Relaxed crystal structures

Mg2NBr (Pna21), relaxed in r2SCAN:
{"group": "Pna2_1", "cell": {"a": 6.372, "b": 7.876, "c": 6.13}, "sites": [["Mg", "4a", 0.0313, 0.0647, 0.32], ["Mg", "4a", 0.3606, 0.1843, 0.9499], ["N", "4a", 0.0617, 0.1271, 0.007], ["Br", "4a", 0.4228, 0.1242, 0.5024]]}

Mg2PBr (Pna21), relaxed in r2SCAN:
{"group": "Pna2_1", "cell": {"a": 7.48, "b": 8.41, "c": 6.87}, "sites": [["Mg", "4a", 0.0577, 0.0975, 0.367], ["Mg", "4a", 0.4125, 0.1554, 0.9191], ["P", "4a", 0.1026, 0.1235, 0.0167], ["Br", "4a", 0.4127, 0.1243, 0.5163]]}

Mg4TeS3 (Pmn21), relaxed in r2SCAN:
{"group": "Pmn2_1", "cell": {"a": 8.329, "b": 7.203, "c": 6.684}, "sites": [["Mg", "2a", 0, 0.2015, 0.989], ["Mg", "2a", 0, 0.843, 0.5431], ["Mg", "4b", 0.2684, 0.6532, 0.9873], ["Te", "2a", 0, 0.8384, 0.1233], ["S", "2a", 0, 0.1798, 0.6217], ["S", "4b", 0.2519, 0.3361, 0.1203]]}

Mg3Zn2O5 (I4/mmm), relaxed in r2SCAN:
{"group": "I4/mmm", "cell": {"a": 2.995, "c": 21.136}, "sites": [["Mg", "2a", 0, 0, 0], ["Mg", "4e", 0, 0, 0.1995], ["Zn", "4e", 0, 0, 0.3995], ["O", "2b", 0, 0, 0.5], ["O", "4e", 0, 0, 0.1001], ["O", "4e", 0, 0, 0.299]]}

Mg7Cd2O9 (Immm), relaxed in r2SCAN:
{"group": "Immm", "cell": {"a": 3.05, "b": 9.239, "c": 13.074}, "sites": [["Mg", "2a", 0, 0, 0], ["Mg", "4g", 0, 0.3275, 0], ["Mg", "8l", 0, 0.3348, 0.3367], ["Cd", "4i", 0, 0, 0.3304], ["O", "4i", 0, 0, 0.158], ["O", "2c", 0.5, 0.5, 0], ["O", "8l", 0, 0.3142, 0.1652], ["O", "4h", 0, 0.3338, 0.5]]}

Mg3CdO4 (Pmmm), relaxed in r2SCAN:
{"group": "Pmmm", "cell": {"a": 3.06, "b": 6.207, "c": 4.381}, "sites": [["Cd", "1a", 0, 0, 0], ["Mg", "1e", 0, 0.5, 0], ["Mg", "2p", 0.5, 0.2604, 0.5], ["O", "1c", 0, 0, 0.5], ["O", "1g", 0, 0.5, 0.5], ["O", "2o", 0.5, 0.2766, 0]]}

MgZnO2 (P4/nmm), relaxed in r2SCAN:
{"group": "P4/nmm", "origin": 2, "cell": {"a": 2.998, "c": 8.473}, "sites": [["Zn", "2c", 0.25, 0.25, 0.1252], ["Mg", "2c", 0.25, 0.25, 0.6255], ["O", "2c", 0.25, 0.25, 0.3775], ["O", "2c", 0.25, 0.25, 0.873]]}
